Relaxed structures: I4/mcm Zr2Si(211) on Fm-3m TiN(100)

2 cells of Zr2Si(211) on 10 of TiN(100), with [01-1] along [010]; the film is strained by +1.1% and −1.2% in the plane and +0.0% along its normal. The learned potential PET-MAD placed the film on the substrate, for up to three pairs of terminations. DFT then relaxed up to 6 Å on each side of the interface, with the rest of the substrate held and the rest of the film rigid, and the same atoms of each slab alone.

The interface (60 N, 20 Si, 60 Ti and 40 Zr atoms), relaxed in r2SCAN+rVV10:
180
Lattice="-5.9858 5.9858 0 -8.9787 -5.9858 0 0 0 38.4" pbc="T T F"
N -8.977 -2.993 7.173
N -5.984 -2.993 7.173
N -11.97 0 7.173
N -8.977 0 7.173
N -5.984 0 7.173
N -2.992 0 7.173
N -8.977 2.992 7.173
N -5.984 2.993 7.173
N -2.991 2.993 7.173
N -5.984 5.985 7.173
Ti -7.482 -4.492 7.355
Ti -10.475 -1.499 7.355
Ti -7.482 -1.499 7.355
Ti -4.489 -1.499 7.355
Ti -10.475 1.494 7.355
Ti -7.482 1.494 7.355
Ti -4.489 1.494 7.355
Ti -1.496 1.494 7.355
Ti -7.482 4.487 7.355
Ti -4.489 4.487 7.355
N -7.482 -4.491 9.336
N -10.475 -1.498 9.336
N -7.483 -1.498 9.336
N -4.49 -1.498 9.336
N -10.475 1.495 9.336
N -7.482 1.495 9.336
N -4.49 1.495 9.336
N -1.497 1.495 9.336
N -7.483 4.488 9.336
N -4.49 4.488 9.336
Ti -8.981 -2.995 9.356
Ti -5.988 -2.995 9.356
Ti -11.974 -0.002 9.356
Ti -8.981 -0.002 9.356
Ti -5.988 -0.002 9.356
Ti -2.995 -0.002 9.356
Ti -0.002 -0.002 9.356
Ti -8.981 2.991 9.356
Ti -5.988 2.991 9.356
Ti -2.995 2.991 9.356
Ti -7.485 -4.49 11.436
Ti -10.478 -1.497 11.436
Ti -7.485 -1.497 11.436
Ti -4.492 -1.497 11.436
Ti -10.478 1.496 11.436
Ti -7.485 1.496 11.436
Ti -4.492 1.496 11.436
Ti -1.499 1.496 11.436
Ti -7.485 4.489 11.436
Ti -4.492 4.489 11.436
N -8.979 -2.994 11.466
N -5.986 -2.994 11.466
N -11.972 -0.001 11.466
N -8.979 -0.001 11.466
N -5.986 -0.001 11.466
N -2.993 -0.001 11.466
N 0 -0.001 11.466
N -8.979 2.992 11.466
N -5.986 2.992 11.466
N -2.993 2.992 11.466
N -7.48 -4.492 13.521
N -7.483 -1.493 13.538
N -10.477 1.498 13.546
N -7.49 1.503 13.549
N -4.488 4.482 13.543
Ti -8.974 -3.001 13.577
Ti -5.979 -2.977 13.574
N -10.474 -1.5 13.552
N -4.49 -1.492 13.562
Ti -11.98 0.001 13.562
Ti -8.975 -0.003 13.581
Ti -5.993 0.009 13.594
Ti -2.995 -0.011 13.575
N -4.486 1.494 13.568
N -1.5 1.492 13.564
Ti -8.975 3.001 13.574
Ti -5.995 2.994 13.59
Ti -2.988 2.987 13.576
N -7.49 4.49 13.569
Ti -5.992 5.974 13.574
Ti -7.481 -4.523 15.607
Ti -7.49 -1.479 15.643
N -8.979 -3 15.655
N -5.987 -2.987 15.658
Ti -10.458 -1.496 15.693
Ti -4.487 -1.479 15.708
N -11.955 -0.011 15.662
N -8.987 0.016 15.667
N -5.989 0.011 15.68
Ti -10.481 1.501 15.661
Ti -7.494 1.523 15.66
Ti -4.468 1.482 15.733
Ti -1.511 1.474 15.708
N -8.995 3.009 15.698
N -5.979 2.993 15.686
N -2.979 2.975 15.7
Ti -7.498 4.497 15.717
Ti -4.47 4.463 15.675
N -5.986 5.965 15.656
N -2.994 -0.004 15.756
N -7.468 -4.478 17.654
Ti -8.894 -3.05 17.659
Ti -6.035 -3.035 17.663
Ti -14.902 -0.008 17.701
Ti -12.012 -0.03 17.748
Ti -6.064 0.035 17.701
Ti -9.007 0.101 17.681
Ti -5.996 3.006 17.704
Ti -11.89 -2.945 17.784
N -13.391 -1.542 17.782
N -10.392 -1.486 17.823
N -4.593 -1.464 17.83
N -10.542 1.499 17.829
Ti -9 2.975 17.838
N -10.435 -4.501 17.872
N -7.505 -1.496 17.923
Ti -2.996 -0.07 17.91
N -7.521 1.495 17.868
N -4.502 1.504 17.851
N -7.417 4.485 17.886
Zr -9.42 -1.424 19.985
Si -13.733 0.397 19.991
Zr -4.684 1.67 20.032
Zr -10.292 -4.409 20.144
Zr -5.687 -1.478 20.157
Zr -11.072 1.435 20.214
Si -9.215 3.324 20.226
Zr -6.783 4.456 20.256
Zr -7.588 1.246 20.403
Zr -12.258 -1.741 20.77
Si -7.667 -3.392 20.958
Si -3.177 -0.368 21.031
Si -7.662 -1.028 22.188
Si -3.16 1.936 22.313
Zr -13.768 0.292 22.623
Zr -9.27 3.292 22.709
Zr -10.199 0.095 22.805
Zr -5.71 3.096 22.836
Zr -9.638 -2.934 22.977
Zr -5.162 0.032 22.965
Zr -6.114 -3.144 23.319
Zr -1.598 -0.157 23.336
Si -7.664 1.183 23.497
Si -12.161 -1.792 23.574
Si -12.137 0.495 24.858
Si -7.648 3.488 24.858
Zr -7.732 -1.13 25.101
Zr -3.243 1.863 25.101
Zr -8.665 -4.307 25.431
Zr -4.176 -1.314 25.431
Zr -9.622 1.596 25.57
Zr -5.132 4.589 25.57
Zr -10.552 -1.585 25.904
Zr -6.063 1.408 25.904
Si -6.151 -3.209 26.146
Si -1.661 -0.216 26.146
Si -10.634 -3.932 27.433
Si -6.145 -0.94 27.433
Zr -12.197 0.427 27.707
Zr -7.707 3.42 27.707
Zr -8.665 0.226 28.043
Zr -4.175 3.219 28.043
Zr -8.111 -2.841 28.165
Zr -3.621 0.152 28.165
Zr -10.527 2.954 28.461
Zr -6.037 5.947 28.461
Si -10.636 -1.68 28.719
Si -6.146 1.313 28.719
Si -10.627 0.638 30.081
Si -6.138 3.631 30.081
Zr -10.701 -4.033 30.232
Zr -6.212 -1.04 30.232
Zr -7.134 -4.226 30.578
Zr -2.644 -1.233 30.578
Zr -12.597 -1.307 30.671
Zr -8.107 1.685 30.671
Zr -9.07 -1.486 30.938
Zr -4.581 1.507 30.938
Si -10.585 2.888 31.245
Si -6.095 5.881 31.245

The strained slab of I4/mcm Zr2Si(211) alone (20 Si and 40 Zr atoms), relaxed in r2SCAN+rVV10:
60
Lattice="-5.9858 5.9858 0 -8.9787 -5.9858 0 0 0 25.6" pbc="T T F"
Si -13.666 0.287 7.039
Si -9.176 3.28 7.039
Zr -9.165 -1.236 7.365
Zr -4.675 1.757 7.365
Zr -10.166 -4.427 7.603
Zr -5.676 -1.434 7.603
Zr -11.112 1.442 7.7
Zr -6.623 4.435 7.7
Zr -12.034 -1.726 8.081
Zr -7.544 1.266 8.081
Si -7.61 -3.409 8.231
Si -3.121 -0.416 8.231
Si -7.596 -1.074 9.6
Si -3.107 1.919 9.6
Zr -13.681 0.281 9.833
Zr -9.192 3.274 9.833
Zr -10.126 0.083 10.144
Zr -5.636 3.076 10.144
Zr -9.569 -2.967 10.264
Zr -5.08 0.026 10.264
Zr -6.022 -3.167 10.596
Zr -1.533 -0.174 10.596
Si -12.093 -1.808 10.876
Si -7.604 1.185 10.876
Si -12.087 0.476 12.156
Si -7.597 3.469 12.156
Zr -7.681 -1.15 12.399
Zr -3.192 1.843 12.399
Zr -8.614 -4.326 12.729
Zr -4.125 -1.333 12.729
Zr -9.571 1.577 12.869
Zr -5.081 4.569 12.869
Zr -10.501 -1.604 13.203
Zr -6.012 1.389 13.203
Si -6.1 -3.228 13.444
Si -1.61 -0.235 13.444
Si -10.583 -3.952 14.732
Si -6.094 -0.959 14.732
Zr -12.146 0.408 15.005
Zr -7.656 3.401 15.005
Zr -8.614 0.206 15.342
Zr -4.125 3.199 15.342
Zr -8.06 -2.86 15.464
Zr -3.571 0.133 15.464
Zr -10.476 2.935 15.76
Zr -5.987 5.928 15.76
Si -10.585 -1.699 16.017
Si -6.095 1.294 16.017
Si -10.576 0.619 17.379
Si -6.087 3.612 17.379
Zr -10.65 -4.053 17.53
Zr -6.161 -1.06 17.53
Zr -7.083 -4.245 17.877
Zr -2.593 -1.252 17.877
Zr -12.546 -1.327 17.969
Zr -8.057 1.666 17.969
Zr -9.02 -1.505 18.236
Zr -4.53 1.488 18.236
Si -10.534 2.869 18.543
Si -6.045 5.862 18.543
